Relaxed structures from a DFT study of N on O's site in amorphous In-Ga oxide (In:Ga = 2:1)

They can include metastable forms and reference structures, such as a clean host or a free molecule. Learned potentials proposed many of the starting structures, and made any amorphous part.

A periodic cell (Ga24In48NO107, charge +1), relaxed in r2SCAN:
180
Lattice="13.1928 0 0 0 13.1928 0 0 0 13.1928" pbc="T T T"
O 12.402 8.129 0.131
O 4.53 10.462 0.092
O 9.261 3.271 0.151
O 3.909 2.788 0.266
In 8.295 9.259 0.347
In 11.303 12.211 0.294
In 4.662 7.168 0.353
Ga 0.274 1.732 0.489
O 6.586 2.642 0.651
In 3.21 11.969 0.667
In 8.061 12.351 0.746
O 9.598 0.55 0.845
In 0.561 9.709 0.821
Ga 10.9 7.122 0.885
O 6.613 8.045 0.854
O 1.707 0.342 1.086
Ga 10.712 4.239 1.187
O 5.484 5.434 1.235
Ga 5.19 3.693 1.338
In 7.48 6.13 1.301
O 4.588 0.289 1.434
O 12.299 0.724 1.586
O 1.328 2.934 1.565
O 7.165 10.721 1.617
O 9.634 5.822 1.669
In 8.353 2.173 1.841
O 3.849 8.243 1.867
In 5.339 9.673 1.877
O 1.876 10.907 1.919
O 12.161 11.005 1.869
O 1.094 7.796 2.025
O 12.218 5.16 2.099
In 3.043 1.664 2.211
O 9.117 8.96 2.227
O 10.342 2.839 2.377
O 7.358 0.302 2.478
Ga 0.418 4.099 2.628
O 11.306 7.742 2.614
In 0.501 12.578 2.65
O 4.315 11.333 2.842
O 4.335 3.214 2.924
In 10.858 9.83 3.004
Ga 5.614 12.742 2.979
Ga 11.407 1.601 3.231
O 7.443 6.346 3.336
O 7.39 3.193 3.401
O 1.538 5.26 3.508
In 12.983 6.864 3.498
In 2.706 7.713 3.545
In 9.598 6.427 3.713
O 6.026 8.912 3.844
In 7.953 9.849 3.767
Ga 2.732 10.88 3.812
O 9.471 11.315 3.805
O 12.67 3.045 3.895
O 2.141 0.842 3.959
O 4.84 0.864 4.046
O 4.225 6.366 4.036
Ga 5.941 7.011 4.127
O 12.448 0.315 4.208
Ga 5.807 2.496 4.25
O 1.037 11.422 4.338
O 6.591 11.7 4.307
O 9.821 1.378 4.419
In 8.342 12.975 4.45
In 3.303 4.54 4.544
O 9.701 4.512 4.545
O 3.243 9.37 4.731
Ga 8.646 2.991 4.818
O 11.819 9.684 4.831
O 9.103 8.09 4.882
O 11.522 6.441 5.035
O 1.061 7.607 5.019
In 0.627 1.789 5.247
Ga 3.446 0.374 5.28
O 7.139 1.562 5.3
O 5.192 3.878 5.276
In 11.554 4.346 5.426
In 5.397 10.359 5.451
In 12.453 11.548 5.451
O 3.561 11.737 5.478
O 2.255 3.157 5.732
O 6.392 6.869 5.936
In 10.828 8.328 6.143
O 7.438 9.687 6.086
Ga 7.85 7.89 6.336
O 12.086 2.532 6.413
In 10.346 1.133 6.618
O 9.224 2.959 6.574
O 8.68 12.912 6.605
O 4.324 1.14 6.719
O 1.669 0.743 6.807
Ga 0.795 7.535 6.815
In 5.515 5.084 6.874
O 3.602 5.997 6.919
In 2.507 10.495 6.933
O 11.794 12.876 6.898
In 6.397 0.646 7.011
O 4.553 9.658 7.245
Ga 2.907 2.256 7.316
O 12.636 4.966 7.332
O 10.341 10.132 7.29
O 0.476 10.999 7.254
O 6.276 11.769 7.319
O 9.227 7.498 7.501
In 8.411 11.018 7.485
O 12.349 8.139 7.645
N 0.637 5.838 7.747
In 4.083 7.744 7.922
O 2.027 8.564 7.854
O 4.133 3.626 7.989
O 7.187 4.693 7.955
In 0.334 12.956 8.138
In 12.403 3.074 8.439
O 1.464 3.027 8.484
In 8.548 3.154 8.52
In 2.455 4.941 8.479
In 12.006 10.145 8.499
Ga 5.102 11.058 8.571
O 3.338 11.677 8.554
O 6.994 1.707 8.694
O 10.352 1.963 8.675
O 5.91 7.127 8.719
In 12.382 6.291 9.225
Ga 9.297 8.227 9.194
O 8.041 9.707 9.161
O 12.791 1.3 9.416
Ga 7.031 5.695 9.496
O 3.426 1.4 9.605
O 12.048 11.968 9.612
O 3.03 6.818 9.667
In 4.834 3.005 9.819
O 8.929 12.3 9.874
O 5.55 12.481 9.903
In 10.713 0.414 10.02
O 10.65 7.045 10.03
O 4.936 9.897 10.031
Ga 3.495 12.797 10.042
In 1.466 1.775 10.231
O 12.23 4.343 10.161
O 8.507 4.449 10.22
O 8.055 7.16 10.222
O 10.391 9.608 10.237
O 0.171 9.777 10.159
O 1.494 12.701 10.195
In 1.761 8.399 10.332
In 6.397 8.478 10.34
In 7.336 0.477 10.407
O 5.655 4.872 10.472
O 3.101 4.204 10.602
Ga 8.922 10.684 10.806
O 0.155 7.138 10.875
Ga 0.2 11.542 10.861
Ga 4.117 5.909 10.956
O 8.963 1.674 11.22
O 6.088 2.134 11.208
In 11.707 8.481 11.407
In 9.379 6.058 11.52
O 5.083 7.388 11.556
O 7.384 9.953 11.697
In 5.524 11.192 11.676
O 3.83 12.804 11.93
O 11.419 0.479 11.976
In 7.62 3.46 11.963
Ga 12.362 4.353 11.993
O 1.118 2.303 12.126
O 1.844 8.801 12.428
O 6.765 12.855 12.389
In 2.389 3.93 12.633
O 7.714 5.457 12.587
O 13.014 11.233 12.594
Ga 10.227 1.771 12.675
O 11.06 5.501 12.74
O 3.123 5.959 12.692
O 9.79 7.903 12.731
In 5.212 1.138 12.826
O 9.521 11.108 12.77
O 0.632 4.999 12.858
O 11.852 2.929 13.128
In 1.156 6.951 13.135

A periodic cell (Ga24In48NO107, charge +1), relaxed in HSE06:
180
Lattice="13.1928 0 0 0 13.1928 0 0 0 13.1928" pbc="T T T"
In 1.17 6.945 0.015
O 12.394 8.118 0.147
O 4.541 10.475 0.095
O 3.905 2.807 0.243
O 9.256 3.265 0.182
In 11.289 12.207 0.268
In 4.7 7.128 0.365
In 8.294 9.257 0.35
Ga 0.268 1.746 0.48
O 6.586 2.626 0.661
In 3.226 11.972 0.682
O 9.574 0.546 0.841
In 0.536 9.724 0.79
In 8.051 12.34 0.753
Ga 10.894 7.115 0.909
O 6.638 8.023 0.854
O 1.708 0.344 1.094
Ga 10.712 4.228 1.185
Ga 5.188 3.676 1.33
O 5.514 5.412 1.251
In 7.502 6.121 1.304
O 4.58 0.309 1.436
O 12.293 0.72 1.554
O 1.318 2.933 1.559
O 7.151 10.705 1.606
O 9.648 5.817 1.691
In 8.351 2.151 1.848
O 12.141 11.003 1.844
O 3.878 8.205 1.859
In 5.327 9.663 1.869
O 1.861 10.904 1.877
O 1.106 7.783 2.036
O 12.228 5.158 2.081
In 3.028 1.658 2.205
O 9.127 8.974 2.219
O 10.344 2.828 2.383
O 7.355 0.278 2.488
Ga 0.417 4.097 2.626
O 11.311 7.752 2.626
In 0.483 12.569 2.606
O 4.298 11.339 2.816
O 4.328 3.192 2.91
In 10.851 9.842 3.004
Ga 5.608 12.734 2.982
Ga 11.407 1.598 3.236
O 7.459 6.323 3.334
O 7.41 3.143 3.433
O 1.558 5.242 3.484
In 12.987 6.871 3.491
In 2.727 7.693 3.536
In 9.606 6.402 3.736
In 7.941 9.842 3.744
O 6.041 8.884 3.824
Ga 2.724 10.875 3.8
O 9.436 11.305 3.788
O 12.675 3.054 3.902
O 2.155 0.865 3.972
O 4.843 0.851 4.053
O 4.231 6.343 4.051
Ga 5.953 6.984 4.122
O 12.472 0.327 4.176
Ga 5.826 2.461 4.278
O 1.025 11.423 4.28
O 6.564 11.668 4.306
O 9.822 1.36 4.425
In 3.316 4.496 4.48
In 8.327 12.953 4.47
O 9.73 4.501 4.582
O 3.295 9.362 4.658
Ga 8.684 2.972 4.818
O 11.788 9.728 4.837
O 9.118 8.073 4.881
O 11.539 6.435 5.024
O 1.075 7.59 4.995
In 0.627 1.793 5.24
Ga 3.447 0.364 5.276
O 7.126 1.5 5.323
O 5.182 3.852 5.272
In 11.597 4.357 5.421
In 5.371 10.311 5.419
In 12.49 11.563 5.439
O 3.527 11.722 5.48
O 2.248 3.175 5.715
O 6.408 6.84 5.926
In 10.828 8.346 6.143
O 7.426 9.669 6.075
Ga 7.854 7.877 6.32
O 12.075 2.549 6.417
In 10.336 1.128 6.63
O 9.18 2.917 6.587
O 8.731 12.863 6.589
O 4.301 1.131 6.725
O 1.647 0.769 6.812
Ga 0.816 7.534 6.795
In 5.497 5.067 6.862
O 11.815 12.899 6.855
In 6.371 0.644 7.038
O 3.629 6.011 6.989
In 2.524 10.534 6.999
O 4.56 9.681 7.246
O 0.491 11.032 7.24
Ga 2.894 2.282 7.29
O 12.695 4.957 7.313
O 10.352 10.106 7.334
O 6.314 11.783 7.354
O 9.224 7.509 7.494
In 8.416 10.988 7.455
O 12.364 8.146 7.614
N 0.627 5.844 7.751
O 2.05 8.579 7.778
In 4.082 7.773 7.946
O 4.118 3.616 8
O 7.148 4.687 7.965
In 0.313 12.979 8.125
In 12.412 3.085 8.434
O 1.469 3.033 8.492
In 8.528 3.153 8.524
In 2.446 4.955 8.481
In 12.045 10.136 8.494
Ga 5.132 11.077 8.587
O 3.37 11.695 8.584
O 7.031 1.674 8.696
O 10.343 1.958 8.682
O 5.905 7.17 8.739
In 12.378 6.311 9.214
Ga 9.296 8.233 9.186
O 8.076 9.729 9.169
O 12.786 1.313 9.406
Ga 7.004 5.708 9.49
O 12.057 11.974 9.587
O 3.43 1.425 9.688
O 3.002 6.884 9.69
In 4.789 3.048 9.856
O 8.944 12.326 9.945
O 5.555 12.501 9.931
In 10.717 0.41 10.01
O 10.627 7.028 10.012
O 4.984 9.921 10.04
O 12.228 4.364 10.143
O 0.268 9.831 10.089
Ga 3.51 12.819 10.069
In 1.454 1.768 10.227
O 8.476 4.45 10.214
O 8.048 7.163 10.219
O 1.498 12.727 10.188
O 10.412 9.601 10.265
In 7.335 0.489 10.426
In 1.732 8.401 10.394
In 6.404 8.482 10.364
O 5.614 4.912 10.46
O 3.073 4.264 10.589
Ga 8.934 10.683 10.807
Ga 0.214 11.552 10.836
O 0.092 7.188 10.857
Ga 4.093 5.956 10.957
O 8.926 1.712 11.248
O 6.07 2.159 11.21
In 11.635 8.427 11.446
In 9.358 6.046 11.506
O 5.078 7.41 11.576
O 7.399 9.953 11.703
In 5.538 11.201 11.687
O 11.381 0.483 11.965
In 7.632 3.443 11.971
Ga 12.348 4.372 11.98
O 3.836 12.797 11.952
O 1.119 2.311 12.118
O 6.76 12.864 12.406
O 1.81 8.782 12.462
In 2.382 3.941 12.611
O 7.727 5.432 12.599
O 12.988 11.231 12.559
Ga 10.207 1.771 12.681
O 11.037 5.499 12.728
O 3.127 5.961 12.712
O 9.784 7.884 12.742
In 5.205 1.142 12.822
O 0.637 5.025 12.808
O 9.516 11.103 12.797
O 11.846 2.941 13.111

A periodic cell (Ga24In48NO107, net moment 1 μB), relaxed in r2SCAN:
180
Lattice="13.1928 0 0 0 13.1928 0 0 0 13.1928" pbc="T T T"
In 1.213 6.943 0.036
O 9.298 3.262 0.131
O 12.42 8.094 0.109
O 4.552 10.48 0.082
O 3.963 2.786 0.234
In 8.319 9.235 0.344
In 11.334 12.201 0.28
In 4.694 7.155 0.369
Ga 0.321 1.704 0.493
O 6.613 2.623 0.614
In 3.213 11.967 0.665
In 8.079 12.328 0.727
O 9.611 0.535 0.827
In 0.553 9.704 0.803
Ga 10.934 7.091 0.887
O 6.627 8.037 0.863
O 1.729 0.329 1.105
Ga 10.719 4.216 1.223
Ga 5.226 3.672 1.325
O 5.5 5.419 1.253
In 7.494 6.112 1.304
O 4.603 0.29 1.422
O 12.318 0.662 1.541
O 1.42 2.95 1.495
O 7.194 10.694 1.611
O 9.639 5.808 1.667
In 8.36 2.141 1.801
O 12.168 10.954 1.843
O 3.84 8.252 1.85
In 5.344 9.677 1.865
O 1.882 10.888 1.91
O 12.22 5.121 2.125
O 1.069 7.775 2.071
In 3.057 1.65 2.23
O 9.143 8.914 2.227
O 10.312 2.812 2.391
O 7.363 0.28 2.457
Ga 0.43 4.036 2.599
O 11.331 7.686 2.646
In 0.51 12.558 2.667
O 4.318 11.336 2.832
O 4.34 3.217 2.906
In 10.881 9.799 3
Ga 5.61 12.753 2.975
Ga 11.427 1.558 3.19
O 7.34 3.168 3.321
O 7.434 6.393 3.325
O 1.523 5.223 3.497
In 2.681 7.738 3.542
In 12.964 6.739 3.583
O 12.79 2.793 3.673
In 9.591 6.485 3.688
In 7.963 9.834 3.748
O 6.023 8.935 3.839
Ga 2.747 10.882 3.815
O 9.473 11.296 3.761
O 2.124 0.818 3.955
O 4.819 0.87 4.041
O 4.213 6.393 4.014
Ga 5.93 7.035 4.122
O 12.383 0.202 4.187
Ga 5.78 2.504 4.229
O 1.055 11.39 4.345
O 6.59 11.712 4.295
O 9.804 1.36 4.389
In 8.352 12.95 4.426
In 3.314 4.564 4.522
O 9.53 4.569 4.497
Ga 8.6 2.96 4.733
O 3.255 9.37 4.734
O 11.828 9.688 4.827
O 9.092 8.13 4.885
O 1.061 7.566 5.044
O 11.453 6.429 5.147
In 0.606 1.848 5.237
Ga 3.413 0.389 5.302
O 7.139 1.595 5.275
O 5.215 3.913 5.251
In 5.412 10.381 5.454
In 12.454 11.552 5.452
O 3.578 11.749 5.479
O 2.296 3.16 5.685
In 10.97 4.485 5.944
O 6.39 6.902 5.928
O 7.436 9.72 6.096
In 10.83 8.358 6.154
Ga 7.843 7.925 6.345
O 12.116 2.671 6.353
In 10.374 1.125 6.546
O 9.262 2.984 6.489
O 8.7 12.919 6.566
O 4.338 1.169 6.713
O 1.692 0.763 6.764
In 5.547 5.097 6.867
O 3.656 6.02 6.924
Ga 0.827 7.598 6.851
In 2.526 10.539 6.947
O 11.846 12.929 6.888
In 6.421 0.698 7.01
Ga 2.911 2.299 7.292
O 4.577 9.7 7.253
O 10.368 10.198 7.266
O 0.492 11.025 7.258
O 6.305 11.819 7.328
O 9.225 7.543 7.502
In 8.428 11.04 7.499
O 12.37 8.195 7.622
O 7.246 4.744 7.928
N 0.765 5.983 7.865
In 4.113 7.776 7.917
O 2.07 8.63 7.877
O 4.154 3.646 7.985
O 11.046 4.742 7.988
In 0.372 12.98 8.134
O 1.438 3.088 8.398
In 12.242 3.062 8.461
In 8.667 3.25 8.483
In 2.5 4.977 8.513
In 12.021 10.146 8.507
O 3.356 11.731 8.55
O 10.293 1.847 8.614
Ga 5.12 11.117 8.574
O 7.078 1.769 8.659
O 5.944 7.162 8.707
In 12.24 6.082 9.132
Ga 9.302 8.203 9.221
O 8.061 9.704 9.168
O 12.781 1.309 9.385
Ga 7.045 5.711 9.491
O 3.39 1.449 9.603
O 12.064 11.963 9.609
O 3.094 6.852 9.681
In 4.831 3.016 9.821
O 8.927 12.278 9.858
O 5.557 12.54 9.896
In 10.712 0.373 10.002
O 4.973 9.942 10.024
Ga 3.458 12.849 10.045
O 10.627 7.02 10.062
In 1.421 1.919 10.18
O 8.508 4.453 10.229
O 10.412 9.59 10.236
O 0.183 9.781 10.177
O 1.485 12.741 10.171
O 12.488 4.208 10.277
O 8.047 7.161 10.252
In 1.713 8.338 10.301
In 6.405 8.497 10.342
In 7.361 0.505 10.362
O 5.653 4.889 10.441
O 3.098 4.212 10.608
O 0.112 7.066 10.723
Ga 8.939 10.665 10.802
Ga 0.226 11.553 10.854
Ga 4.138 5.924 10.973
O 8.989 1.669 11.215
O 6.1 2.132 11.18
In 11.746 8.398 11.355
In 9.382 6.045 11.545
O 5.118 7.395 11.574
O 7.398 9.956 11.707
In 5.539 11.223 11.66
O 11.43 0.469 11.95
In 7.652 3.434 11.945
O 3.834 12.806 11.921
O 1.168 2.27 12.128
Ga 12.423 4.342 12.069
O 1.815 8.757 12.41
O 6.791 12.863 12.372
O 7.712 5.428 12.595
O 13.082 11.277 12.601
Ga 10.264 1.763 12.668
In 2.405 3.914 12.666
O 3.162 5.945 12.706
In 5.226 1.131 12.804
O 11.082 5.48 12.757
O 9.8 7.875 12.75
O 9.547 11.096 12.763
O 0.671 5.012 12.954
O 11.897 2.905 13.186

A periodic cell (Ga24In48NO107, net moment 1 μB), relaxed in HSE06:
180
Lattice="13.1928 0 0 0 13.1928 0 0 0 13.1928" pbc="T T T"
In 1.243 6.939 0.118
O 12.416 8.083 0.125
O 4.564 10.499 0.089
O 3.962 2.807 0.209
O 9.289 3.254 0.158
In 11.318 12.198 0.248
In 8.323 9.23 0.344
In 4.736 7.118 0.384
Ga 0.315 1.715 0.481
O 6.611 2.608 0.624
In 3.229 11.975 0.68
In 8.069 12.315 0.736
O 9.586 0.527 0.819
In 0.529 9.723 0.751
Ga 10.933 7.076 0.905
O 6.655 8.015 0.862
O 1.729 0.334 1.115
Ga 10.716 4.196 1.227
Ga 5.221 3.657 1.321
O 5.532 5.397 1.272
In 7.519 6.101 1.306
O 4.593 0.316 1.433
O 12.312 0.652 1.498
O 1.411 2.953 1.481
O 7.185 10.676 1.602
O 9.649 5.797 1.684
In 8.354 2.12 1.809
O 3.871 8.22 1.842
O 12.149 10.944 1.806
In 5.336 9.671 1.857
O 1.865 10.883 1.854
O 12.222 5.106 2.115
O 1.086 7.75 2.096
In 3.036 1.648 2.23
O 9.16 8.926 2.212
O 10.312 2.783 2.391
O 7.362 0.257 2.47
Ga 0.42 4.02 2.601
In 0.485 12.534 2.612
O 11.336 7.681 2.657
O 4.303 11.346 2.809
O 4.333 3.195 2.897
In 10.879 9.804 2.993
Ga 5.605 12.751 2.984
Ga 11.426 1.539 3.189
O 7.353 3.124 3.347
O 7.449 6.377 3.322
O 1.521 5.192 3.491
In 2.704 7.729 3.537
In 12.971 6.734 3.583
O 12.794 2.768 3.667
In 9.602 6.464 3.704
In 7.959 9.819 3.724
O 9.441 11.282 3.74
O 6.041 8.91 3.818
Ga 2.747 10.885 3.81
O 2.142 0.853 3.978
O 4.216 6.373 4.026
O 12.385 0.176 4.136
O 4.836 0.86 4.064
Ga 5.942 7.009 4.116
Ga 5.796 2.482 4.253
O 1.051 11.391 4.282
O 6.566 11.688 4.3
O 9.8 1.342 4.403
In 8.343 12.926 4.441
In 3.319 4.528 4.469
O 9.547 4.549 4.507
Ga 8.622 2.937 4.744
O 3.315 9.369 4.666
O 11.797 9.73 4.826
O 9.102 8.121 4.877
O 1.078 7.554 5.023
O 11.456 6.421 5.136
In 0.616 1.869 5.239
O 5.199 3.897 5.249
Ga 3.416 0.387 5.306
O 7.141 1.572 5.312
In 5.389 10.332 5.423
In 12.489 11.57 5.427
O 3.549 11.742 5.486
O 2.289 3.191 5.69
In 10.984 4.481 5.943
O 6.407 6.876 5.916
In 10.831 8.372 6.146
O 7.422 9.705 6.088
Ga 7.847 7.915 6.326
O 12.122 2.679 6.355
O 9.265 2.98 6.505
O 8.745 12.874 6.547
In 10.363 1.12 6.557
O 4.319 1.166 6.728
O 1.676 0.791 6.771
Ga 0.851 7.614 6.83
O 11.861 12.95 6.839
In 5.529 5.086 6.857
In 6.394 0.697 7.031
O 3.682 6.038 6.99
In 2.546 10.585 7.015
O 0.508 11.063 7.234
Ga 2.901 2.325 7.283
O 4.59 9.725 7.256
O 10.374 10.171 7.306
O 6.348 11.837 7.371
O 9.221 7.554 7.491
In 8.434 11.012 7.471
O 12.389 8.217 7.574
O 2.098 8.652 7.808
O 7.204 4.729 7.939
N 0.781 6.015 7.882
In 4.112 7.806 7.944
O 4.144 3.64 8.005
O 11.087 4.757 7.965
In 0.347 13.004 8.112
O 1.445 3.097 8.418
In 12.232 3.07 8.465
In 8.633 3.233 8.485
In 2.499 4.989 8.52
In 12.058 10.138 8.496
O 10.287 1.847 8.622
Ga 5.153 11.133 8.59
O 3.392 11.749 8.584
O 7.116 1.727 8.658
O 5.937 7.197 8.728
In 12.237 6.091 9.123
Ga 9.298 8.205 9.211
O 8.092 9.72 9.176
O 12.772 1.319 9.373
Ga 7.019 5.718 9.487
O 12.07 11.971 9.577
O 3.395 1.474 9.678
O 3.067 6.912 9.706
In 4.785 3.061 9.869
O 8.939 12.299 9.922
O 5.562 12.556 9.928
In 10.712 0.366 9.991
O 10.595 6.999 10.046
O 5.02 9.962 10.034
O 0.287 9.843 10.095
Ga 3.476 12.871 10.071
In 1.408 1.899 10.177
O 8.48 4.446 10.221
O 8.038 7.16 10.247
O 1.49 12.774 10.159
O 12.462 4.228 10.272
O 10.433 9.58 10.261
In 7.359 0.512 10.383
O 5.619 4.927 10.44
In 1.679 8.338 10.352
In 6.412 8.497 10.365
O 3.078 4.272 10.608
O 0.043 7.124 10.687
Ga 8.951 10.661 10.803
Ga 0.241 11.569 10.818
Ga 4.115 5.969 10.981
O 8.952 1.699 11.237
O 6.085 2.153 11.182
In 11.666 8.342 11.397
In 9.364 6.027 11.53
O 5.112 7.417 11.596
O 7.412 9.953 11.712
In 5.552 11.229 11.673
O 11.391 0.475 11.935
O 3.839 12.806 11.944
In 7.658 3.42 11.952
O 1.158 2.286 12.116
Ga 12.411 4.358 12.066
O 1.783 8.735 12.436
O 6.783 12.87 12.394
O 7.724 5.406 12.603
O 13.049 11.276 12.553
Ga 10.241 1.761 12.672
In 2.396 3.924 12.651
O 11.062 5.481 12.75
O 3.171 5.948 12.735
In 5.221 1.136 12.805
O 9.8 7.856 12.754
O 9.541 11.09 12.784
O 0.678 5.042 12.907
O 11.888 2.916 13.176

A periodic cell (Ga24In48NO107, charge -1), relaxed in r2SCAN:
180
Lattice="13.1928 0 0 0 13.1928 0 0 0 13.1928" pbc="T T T"
O 11.914 2.945 0.046
O 4.519 10.501 0.039
O 12.396 8.102 0.059
O 9.324 3.282 0.204
O 4.001 2.763 0.347
In 4.74 7.112 0.284
In 8.297 9.267 0.309
In 11.305 12.213 0.307
Ga 0.358 1.715 0.566
O 6.668 2.614 0.653
In 3.197 11.98 0.661
In 8.058 12.351 0.731
O 6.639 8.021 0.821
In 0.531 9.697 0.781
O 9.617 0.548 0.879
Ga 10.907 7.152 0.865
O 1.755 0.337 1.214
O 5.553 5.421 1.243
Ga 5.294 3.676 1.346
Ga 10.76 4.242 1.261
In 7.552 6.137 1.307
O 4.632 0.256 1.401
O 12.323 0.707 1.589
O 1.472 2.966 1.58
O 7.135 10.706 1.571
O 9.695 5.834 1.704
O 3.829 8.212 1.743
In 5.302 9.657 1.817
In 8.399 2.135 1.861
O 1.857 10.874 1.89
O 12.158 10.998 1.861
O 1.093 7.809 1.999
O 12.262 5.163 2.18
O 9.133 8.963 2.183
In 3.144 1.617 2.317
O 7.352 0.28 2.459
O 10.335 2.89 2.498
O 11.341 7.783 2.592
Ga 0.48 4.088 2.659
In 0.491 12.537 2.681
O 4.288 11.324 2.791
O 4.461 3.212 2.942
In 10.846 9.866 3.006
Ga 5.611 12.715 2.972
Ga 11.487 1.601 3.249
O 7.525 6.311 3.341
O 7.519 3.165 3.465
O 1.634 5.284 3.468
In 12.994 6.869 3.499
In 2.738 7.683 3.48
O 12.85 2.843 3.736
In 9.676 6.478 3.748
In 7.919 9.856 3.696
O 9.414 11.332 3.711
O 6.039 8.87 3.766
Ga 2.747 10.851 3.801
O 4.304 6.348 3.874
O 4.77 0.861 3.973
O 2.152 0.945 4.076
Ga 6.001 6.986 4.085
O 12.454 0.24 4.227
Ga 5.895 2.449 4.292
O 6.555 11.636 4.27
O 9.883 1.337 4.396
In 3.44 4.529 4.422
O 1.082 11.398 4.354
In 8.319 12.961 4.449
O 3.358 9.333 4.635
Ga 8.945 3.091 4.691
O 9.901 4.653 4.748
O 9.064 8.17 4.85
O 11.799 9.838 4.832
O 1.083 7.689 4.949
O 11.511 6.696 5.093
O 7.049 1.328 5.223
Ga 3.457 0.369 5.327
In 0.648 1.915 5.335
O 5.282 3.862 5.282
In 5.349 10.29 5.418
O 3.558 11.719 5.476
In 12.509 11.654 5.513
O 2.302 3.368 5.807
O 6.406 6.846 5.896
In 11.528 4.828 6.107
In 10.773 8.517 6.133
O 7.36 9.686 6.091
Ga 7.821 7.908 6.317
O 12.131 2.746 6.383
O 9.04 2.772 6.488
In 10.338 1.111 6.578
O 8.719 12.872 6.578
O 4.391 1.16 6.72
O 3.642 6.075 6.669
Ga 0.646 7.59 6.746
O 1.734 0.775 6.813
In 5.519 5.074 6.895
In 2.493 10.553 6.998
O 11.925 13.05 6.956
In 6.492 0.702 7.075
N 0.236 5.798 7.287
O 4.503 9.681 7.265
O 10.32 10.303 7.264
O 0.488 11.097 7.313
O 6.302 11.815 7.346
Ga 2.977 2.137 7.501
In 2.11 4.863 7.456
O 9.217 7.591 7.473
In 8.35 11.016 7.484
O 12.302 8.318 7.595
O 1.961 8.575 7.798
O 7.228 4.79 7.948
In 3.995 7.729 7.905
O 4.065 3.701 7.994
O 10.85 4.623 8.122
O 1.341 3.102 8.28
In 0.437 13.05 8.275
In 8.75 3.377 8.432
In 12.154 2.971 8.496
In 11.971 10.214 8.503
O 3.357 11.819 8.498
Ga 5.09 11.165 8.569
O 7.142 1.813 8.682
O 10.289 1.816 8.661
O 5.861 7.152 8.659
In 12.281 6.007 9.093
Ga 9.268 8.19 9.211
O 8.009 9.697 9.155
O 12.884 1.359 9.547
O 3.228 1.488 9.472
Ga 6.959 5.713 9.516
O 2.962 6.806 9.59
O 12.028 11.973 9.665
In 4.716 3.07 9.858
O 8.903 12.303 9.903
O 5.527 12.605 9.889
O 10.616 6.979 10.013
O 4.939 9.995 10.012
Ga 3.343 12.9 10.047
In 10.7 0.366 10.063
In 1.396 2.502 10.249
O 7.989 7.168 10.233
In 1.642 8.296 10.225
O 10.345 9.565 10.225
O 0.069 9.712 10.188
O 1.478 12.533 10.166
O 12.683 4.129 10.317
O 8.452 4.46 10.252
In 6.331 8.509 10.293
In 7.344 0.556 10.364
O 5.53 4.927 10.428
O 0.074 6.992 10.692
O 3.01 4.022 10.808
Ga 8.885 10.663 10.775
Ga 3.96 5.9 10.884
Ga 0.191 11.48 10.884
O 6.048 2.184 11.186
O 8.972 1.691 11.295
In 11.725 8.365 11.297
In 9.358 6.048 11.511
O 5.01 7.392 11.475
In 5.511 11.275 11.633
O 7.354 9.967 11.685
O 3.801 12.871 11.907
O 11.412 0.489 12.004
In 7.675 3.415 11.976
Ga 12.433 4.379 12.105
O 1.247 2.199 12.232
O 1.761 8.769 12.327
O 6.785 12.892 12.363
O 7.721 5.42 12.608
O 13.039 11.268 12.63
Ga 10.274 1.787 12.724
O 11.072 5.496 12.738
O 3.141 5.94 12.691
O 9.756 7.871 12.724
In 5.22 1.144 12.805
O 9.515 11.115 12.776
In 2.418 3.896 12.865
O 0.668 5.019 13.027
In 1.228 6.96 13.176
